Relaxed structures from a DFT study of these cases:
- the reaction Ga* + Hhfac(g) → Ga(hfac)* + H* (on O) at a top Ga atom (originally bonded to 3 O) on bare β-Ga2O3(010)
- a top Ga atom (originally bonded to 3 O) carrying 1 hfac (the surface has 1 H on its O atoms) on bare β-Ga2O3(010)

They can include metastable forms and reference structures, such as a clean host or a free molecule. Learned potentials proposed many of the starting structures, and made any amorphous part.

A slab (C5F6Ga48H2O74), relaxed in r2SCAN+rVV10 with the first 40 atoms held:
135
Lattice="11.595 0 0 -2.9132 11.8541 0 0 0 27.5" pbc="T T F"
O 1.456 0.069 6.014
O 7.253 0.069 6.014
O 1.499 3.641 6.036
O 7.296 3.641 6.036
O 4.134 3.983 6
O 9.931 3.983 6
O -1.263 7.878 6
O 4.535 7.878 6
O 1.372 8.219 6.035
O 7.17 8.219 6.035
O 1.416 11.791 6.014
O 7.213 11.791 6.014
Ga 1.415 1.8 6.404
Ga 7.213 1.8 6.404
Ga -0.049 4.481 6.366
Ga 5.748 4.481 6.366
Ga 2.92 7.38 6.366
Ga 8.718 7.38 6.366
Ga 1.456 10.06 6.404
Ga 7.253 10.06 6.404
Ga 4.34 0.983 7.488
Ga 10.137 0.983 7.488
Ga 3.006 4.064 7.471
Ga 8.803 4.064 7.471
Ga -0.135 7.796 7.471
Ga 5.663 7.796 7.471
Ga -1.469 10.877 7.488
Ga 4.329 10.877 7.488
O 0.099 5.854 7.574
O 5.896 5.854 7.574
O 2.772 6.006 7.574
O 8.57 6.006 7.574
O 0.068 2.008 7.723
O 5.866 2.008 7.723
O 2.818 2.07 7.684
O 8.616 2.07 7.684
O 0.053 9.79 7.684
O 5.85 9.79 7.684
O 2.803 9.852 7.722
O 8.6 9.852 7.722
O 4.481 7.783 9.046
O 4.29 0.014 9.101
O 10.091 0.031 9.127
O 1.558 3.872 9.126
O 7.362 3.872 9.116
O 4.182 4.066 9.057
O 9.982 4.079 9.051
O -1.31 7.799 9.061
O 1.311 7.984 9.114
O 7.107 7.992 9.117
O 4.374 11.832 9.116
O -1.418 11.85 9.094
Ga 1.322 1.9 9.246
Ga 7.132 1.883 9.246
Ga 0.009 4.918 9.191
Ga 5.804 4.902 9.179
Ga 2.861 6.941 9.19
Ga 8.663 6.964 9.17
Ga 1.543 9.962 9.236
Ga 7.334 9.979 9.255
Ga 2.995 4.021 10.546
Ga 8.787 4.034 10.522
Ga -0.108 7.84 10.542
Ga 5.67 7.827 10.52
Ga 4.328 1.013 10.624
Ga -1.455 10.846 10.609
Ga 10.117 1.011 10.688
O 0.14 1.87 10.734
O 5.942 1.88 10.737
O 2.773 2.056 10.679
O 8.569 2.065 10.673
O 0.045 5.938 10.693
O 2.82 5.924 10.693
O 5.86 5.918 10.683
O 8.625 5.953 10.682
O 0.102 9.804 10.673
O 5.896 9.79 10.673
O 2.729 9.967 10.714
O 8.523 9.99 10.749
Ga 4.344 10.833 10.659
O 10.049 4.068 12.033
O 4.434 7.808 12.026
O 1.525 3.886 12.109
O 7.325 3.899 12.099
O 4.26 3.96 12.075
O -1.378 7.934 12.087
O 1.336 7.955 12.088
O 7.165 7.989 12.114
Ga 8.692 6.959 12.225
O -1.352 11.788 12.231
O 10.031 0.046 12.294
O 4.265 0.062 12.25
Ga 1.269 1.88 12.329
Ga 7.14 1.861 12.316
Ga 5.787 4.945 12.269
Ga 0.027 4.978 12.301
Ga 2.866 6.897 12.298
Ga 1.61 9.965 12.312
O 4.4 11.787 12.257
Ga 7.325 9.988 12.354
Ga 8.773 4.028 13.338
Ga 2.917 4.117 13.398
Ga -0.023 7.744 13.405
Ga 5.709 7.78 13.36
Ga -1.486 10.403 13.424
Ga 4.375 1.428 13.47
O 8.637 2.242 13.638
Ga 10.173 1.204 13.737
O 0.115 2.056 13.721
O 5.825 9.573 13.714
O 2.776 9.68 13.679
Ga 4.286 10.578 13.667
O 5.976 2.047 13.765
O 2.83 2.293 13.772
O 8.495 5.83 13.771
O 2.911 5.858 13.787
O -0.102 6.008 13.792
O 6.006 6.029 13.769
O 0.064 9.569 13.774
O 8.503 9.878 13.799
H 7.465 5.918 13.95
O 4.485 11.566 15.274
F 4.706 0.162 15.424
O 9.847 0.768 15.592
F 9.983 3.766 15.86
C 7.007 0.643 16.009
C 9.209 1.585 16.321
C 5.515 0.689 16.398
C 7.857 1.557 16.633
F 5.079 1.918 16.655
C 10.018 2.797 16.824
F -0.309 2.493 17.043
H 7.446 2.308 17.289
F 2.409 11.788 17.481
F 9.505 3.337 17.935

A slab (C5F6Ga48H2O74), relaxed in r2SCAN+rVV10 with the first 40 atoms held:
135
Lattice="11.595 0 0 -2.9132 11.8541 0 0 0 27.5" pbc="T T F"
O 1.456 0.069 6.014
O 7.253 0.069 6.014
O 1.499 3.641 6.036
O 7.296 3.641 6.036
O 4.134 3.983 6
O 9.931 3.983 6
O -1.263 7.878 6
O 4.535 7.878 6
O 1.372 8.219 6.035
O 7.17 8.219 6.035
O 1.416 11.791 6.014
O 7.213 11.791 6.014
Ga 1.415 1.8 6.404
Ga 7.213 1.8 6.404
Ga -0.049 4.481 6.366
Ga 5.748 4.481 6.366
Ga 2.92 7.38 6.366
Ga 8.718 7.38 6.366
Ga 1.456 10.06 6.404
Ga 7.253 10.06 6.404
Ga 4.34 0.983 7.488
Ga 10.137 0.983 7.488
Ga 3.006 4.064 7.471
Ga 8.803 4.064 7.471
Ga -0.135 7.796 7.471
Ga 5.663 7.796 7.471
Ga -1.469 10.877 7.488
Ga 4.329 10.877 7.488
O 0.099 5.854 7.574
O 5.896 5.854 7.574
O 2.772 6.006 7.574
O 8.57 6.006 7.574
O 0.068 2.008 7.723
O 5.866 2.008 7.723
O 2.818 2.07 7.684
O 8.616 2.07 7.684
O 0.053 9.79 7.684
O 5.85 9.79 7.684
O 2.803 9.852 7.722
O 8.6 9.852 7.722
O 9.984 4.077 9.048
O 4.482 7.781 9.048
O 4.291 0.012 9.101
O 10.092 0.031 9.128
O 1.557 3.871 9.124
O 7.364 3.872 9.112
O 4.181 4.066 9.058
O -1.311 7.8 9.06
O 1.31 7.984 9.116
O 7.108 7.993 9.12
O -1.417 11.848 9.093
O 4.374 11.832 9.116
Ga 1.324 1.897 9.244
Ga 7.134 1.884 9.247
Ga 0.008 4.918 9.189
Ga 5.806 4.897 9.17
Ga 2.859 6.941 9.191
Ga 8.664 6.959 9.179
Ga 1.545 9.96 9.238
Ga 7.336 9.981 9.254
Ga 2.985 4.017 10.542
Ga 8.796 4.037 10.525
Ga -0.118 7.837 10.545
Ga 5.678 7.83 10.515
Ga 4.333 1.012 10.625
Ga -1.45 10.845 10.61
Ga 10.119 1.015 10.688
O 0.145 1.868 10.732
O 5.943 1.884 10.737
O 2.774 2.052 10.678
O 8.57 2.064 10.669
O 0.05 5.936 10.691
O 2.824 5.922 10.695
O 5.859 5.916 10.677
O 8.624 5.952 10.688
O 0.104 9.801 10.675
O 5.897 9.79 10.68
O 2.734 9.967 10.717
O 8.524 9.995 10.749
Ga 4.346 10.839 10.661
O 10.055 4.045 12.026
O 4.439 7.785 12.03
O 1.532 3.887 12.108
O 4.254 3.946 12.071
O 7.327 3.892 12.083
O -1.383 7.919 12.09
O 1.342 7.956 12.088
O 7.167 7.985 12.127
Ga 5.788 4.899 12.216
O -1.346 11.785 12.232
O 4.271 0.06 12.252
O 10.033 0.058 12.297
Ga 1.273 1.875 12.327
Ga 7.156 1.876 12.319
Ga 0.019 4.968 12.295
Ga 2.858 6.887 12.302
Ga 8.693 6.916 12.276
Ga 1.614 9.96 12.316
O 4.404 11.801 12.256
Ga 7.344 10.001 12.353
Ga 5.711 7.831 13.34
Ga 2.913 4.111 13.403
Ga 8.774 4.079 13.353
Ga -0.027 7.736 13.401
Ga -1.478 10.403 13.428
Ga 4.383 1.429 13.468
O 8.642 2.279 13.644
Ga 10.169 1.236 13.732
O 0.127 2.058 13.723
O 5.829 9.603 13.724
O 2.791 9.681 13.676
Ga 4.284 10.606 13.672
O 5.979 2.064 13.76
O 2.835 2.289 13.775
O 8.472 5.826 13.769
O 2.979 5.85 13.79
O -0.036 5.999 13.789
O 5.986 6.027 13.767
O 0.071 9.564 13.772
O 8.51 9.883 13.802
H 7.017 5.938 13.947
O 4.481 11.588 15.276
F 4.714 0.185 15.442
O 9.85 0.762 15.583
F 10.093 3.719 15.946
C 7.015 0.662 16.022
C 9.233 1.566 16.341
C 5.525 0.711 16.417
C 7.878 1.557 16.652
F 5.088 1.938 16.677
C 10.075 2.736 16.887
F -0.268 2.376 17.125
H 7.481 2.3 17.327
F 2.42 11.807 17.498
F 9.561 3.268 18.003

A slab (C5F6Ga48H2O74), relaxed in r2SCAN+rVV10 with the first 40 atoms held:
135
Lattice="11.595 0 0 -2.9132 11.8541 0 0 0 27.5" pbc="T T F"
O 1.456 0.069 6.014
O 7.253 0.069 6.014
O 1.499 3.641 6.036
O 7.296 3.641 6.036
O 4.134 3.983 6
O 9.931 3.983 6
O -1.263 7.878 6
O 4.535 7.878 6
O 1.372 8.219 6.035
O 7.17 8.219 6.035
O 1.416 11.791 6.014
O 7.213 11.791 6.014
Ga 1.415 1.8 6.404
Ga 7.213 1.8 6.404
Ga -0.049 4.481 6.366
Ga 5.748 4.481 6.366
Ga 2.92 7.38 6.366
Ga 8.718 7.38 6.366
Ga 1.456 10.06 6.404
Ga 7.253 10.06 6.404
Ga 4.34 0.983 7.488
Ga 10.137 0.983 7.488
Ga 3.006 4.064 7.471
Ga 8.803 4.064 7.471
Ga -0.135 7.796 7.471
Ga 5.663 7.796 7.471
Ga -1.469 10.877 7.488
Ga 4.329 10.877 7.488
O 0.099 5.854 7.574
O 5.896 5.854 7.574
O 2.772 6.006 7.574
O 8.57 6.006 7.574
O 0.068 2.008 7.723
O 5.866 2.008 7.723
O 2.818 2.07 7.684
O 8.616 2.07 7.684
O 0.053 9.79 7.684
O 5.85 9.79 7.684
O 2.803 9.852 7.722
O 8.6 9.852 7.722
O 4.182 4.073 9.046
O 4.479 7.799 9.049
O 4.294 0.015 9.114
O 10.087 0.014 9.101
O 1.553 3.868 9.127
O 7.364 3.879 9.116
O 9.984 4.068 9.058
O -1.321 7.8 9.055
O 1.302 7.989 9.123
O 7.107 7.992 9.123
O -1.415 11.847 9.091
O 4.373 11.838 9.107
Ga 7.131 1.897 9.234
Ga 0.006 4.916 9.195
Ga 5.804 4.913 9.191
Ga 8.654 6.946 9.19
Ga 2.861 6.952 9.184
Ga 1.546 9.965 9.219
Ga 7.335 9.963 9.248
Ga 1.325 1.899 9.254
Ga 2.998 4.021 10.537
Ga 8.797 4.033 10.548
Ga -0.141 7.82 10.536
Ga 5.661 7.838 10.539
Ga 10.113 1.005 10.634
Ga 4.349 10.844 10.641
Ga -1.459 10.859 10.613
Ga 4.325 1.016 10.655
O 5.934 1.882 10.706
O 2.77 2.043 10.669
O 8.562 2.052 10.672
O 0.029 5.926 10.709
O 2.803 5.93 10.676
O 5.856 5.939 10.688
O 8.658 5.948 10.705
O 0.105 9.803 10.675
O 5.898 9.808 10.675
O 2.736 9.97 10.721
O 8.52 10.012 10.747
O 0.154 1.822 10.758
O 4.253 3.993 12.016
O 4.401 7.901 12.047
O 1.513 3.86 12.103
O 7.334 3.908 12.069
O 10.064 3.923 12.069
O -1.378 7.954 12.081
O 1.38 7.984 12.113
O 7.171 8.001 12.109
Ga 1.511 9.957 12.2
O -1.32 11.764 12.242
O 4.372 11.819 12.244
O 4.286 0.024 12.266
O 9.988 0.069 12.265
Ga 7.072 1.934 12.287
Ga 0 4.932 12.31
Ga 5.791 4.96 12.297
Ga 2.895 6.86 12.289
Ga 8.686 6.916 12.31
Ga 7.363 9.98 12.349
Ga 1.34 1.867 12.355
Ga 2.952 4.098 13.369
Ga 8.717 4.144 13.379
Ga -0.029 7.705 13.377
Ga 5.738 7.731 13.36
Ga -1.461 10.396 13.448
Ga 10.154 1.441 13.485
Ga 4.374 1.285 13.627
Ga 4.439 10.663 13.639
O 5.907 2.144 13.675
O 2.84 2.268 13.694
O 5.849 9.557 13.731
O 2.78 9.821 13.716
O 0.183 1.941 13.803
O 8.602 2.315 13.767
O 2.869 5.833 13.776
O 8.686 5.872 13.785
O 0.002 5.985 13.785
O 5.806 6.005 13.775
O 0.109 9.556 13.777
O 8.519 9.892 13.807
H 2.284 10.086 14.505
O 4.257 11.527 15.294
O 4.458 0.381 15.383
F 9.627 0.48 15.678
C 7.278 0.622 16.106
C 4.892 1.085 16.348
F 3.723 3.119 16.513
C 8.711 0.963 16.564
C 6.217 1.266 16.735
F 8.915 2.265 16.713
F 2.639 1.319 17.053
C 3.827 1.91 17.098
H 6.432 1.97 17.526
F 8.96 0.359 17.731
F 4.158 2.106 18.381

A slab (C5F6Ga48H2O74), relaxed in r2SCAN+rVV10 with the first 40 atoms held:
135
Lattice="11.595 0 0 -2.9132 11.8541 0 0 0 27.5" pbc="T T F"
O 1.456 0.069 6.014
O 7.253 0.069 6.014
O 1.499 3.641 6.036
O 7.296 3.641 6.036
O 4.134 3.983 6
O 9.931 3.983 6
O -1.263 7.878 6
O 4.535 7.878 6
O 1.372 8.219 6.035
O 7.17 8.219 6.035
O 1.416 11.791 6.014
O 7.213 11.791 6.014
Ga 1.415 1.8 6.404
Ga 7.213 1.8 6.404
Ga -0.049 4.481 6.366
Ga 5.748 4.481 6.366
Ga 2.92 7.38 6.366
Ga 8.718 7.38 6.366
Ga 1.456 10.06 6.404
Ga 7.253 10.06 6.404
Ga 4.34 0.983 7.488
Ga 10.137 0.983 7.488
Ga 3.006 4.064 7.471
Ga 8.803 4.064 7.471
Ga -0.135 7.796 7.471
Ga 5.663 7.796 7.471
Ga -1.469 10.877 7.488
Ga 4.329 10.877 7.488
O 0.099 5.854 7.574
O 5.896 5.854 7.574
O 2.772 6.006 7.574
O 8.57 6.006 7.574
O 0.068 2.008 7.723
O 5.866 2.008 7.723
O 2.818 2.07 7.684
O 8.616 2.07 7.684
O 0.053 9.79 7.684
O 5.85 9.79 7.684
O 2.803 9.852 7.722
O 8.6 9.852 7.722
O 4.191 4.062 9.049
O 4.486 7.789 9.046
O 4.298 0.02 9.106
O 10.082 0.014 9.092
O 1.563 3.868 9.124
O 7.367 3.873 9.123
O 9.991 4.062 9.054
O -1.316 7.79 9.06
O 1.304 7.979 9.116
O 7.115 7.993 9.128
O -1.418 11.846 9.1
O 4.373 11.847 9.112
Ga 1.333 1.897 9.248
Ga 7.122 1.897 9.22
Ga 0.017 4.916 9.191
Ga 5.807 4.911 9.186
Ga 2.864 6.947 9.191
Ga 8.661 6.943 9.195
Ga 1.538 9.96 9.236
Ga 7.344 9.962 9.254
Ga 3.01 4.02 10.54
Ga 8.813 4.041 10.535
Ga -0.13 7.826 10.55
Ga 5.667 7.843 10.538
Ga 4.322 1.016 10.638
Ga 10.128 1.004 10.612
Ga 4.341 10.843 10.649
Ga -1.443 10.852 10.629
O 0.151 1.847 10.747
O 5.931 1.897 10.72
O 2.772 2.05 10.675
O 8.564 2.062 10.673
O 0.014 5.912 10.707
O 2.814 5.92 10.688
O 5.866 5.935 10.678
O 8.636 5.934 10.711
O 0.107 9.802 10.67
O 5.898 9.819 10.67
O 2.736 9.968 10.709
O 8.514 10.039 10.759
O 4.276 3.961 12.045
O 4.409 7.872 12.017
O 1.506 3.854 12.11
O 7.282 3.875 12.123
O 10.047 3.907 12.079
O -1.398 7.935 12.071
O 1.339 7.951 12.08
O 7.153 8.01 12.109
O 4.303 0.034 12.232
O 9.988 0.101 12.241
Ga 7.157 1.906 12.2
O 4.382 11.84 12.248
Ga 1.319 1.872 12.346
Ga -0.011 4.935 12.309
Ga 5.774 5.009 12.293
Ga 2.878 6.891 12.298
Ga 8.664 6.93 12.31
Ga 1.6 9.922 12.295
O -1.315 11.784 12.261
Ga 7.323 10.003 12.354
Ga 10.139 1.471 13.447
Ga 2.942 4.117 13.362
Ga 8.7 4.156 13.378
Ga -0.052 7.706 13.383
Ga 5.71 7.776 13.369
Ga -1.488 10.403 13.472
Ga 4.25 1.17 13.645
Ga 4.286 10.6 13.628
O 2.846 2.292 13.724
O 5.813 9.605 13.699
O 2.752 9.745 13.705
O 0.162 1.968 13.803
O 5.902 2.003 13.756
O 8.567 2.307 13.772
O 2.864 5.844 13.774
O 8.663 5.877 13.784
O -0.019 5.978 13.785
O 5.797 6.04 13.777
O 0.058 9.532 13.768
O 8.477 9.935 13.807
H 6.434 1.672 14.497
O 4.046 0.119 15.196
O 4.204 11.723 15.246
F -1.006 10.885 16.088
C 1.368 11.176 16.127
C 3.847 11.205 16.357
F 0.193 9.2 16.759
F 5.72 9.844 16.779
C 0.107 10.53 16.75
C 2.572 10.877 16.777
C 5.027 10.87 17.286
F 8.758 0.071 17.376
H 2.487 10.327 17.704
F -0.033 10.945 18.018
F 4.637 10.54 18.523
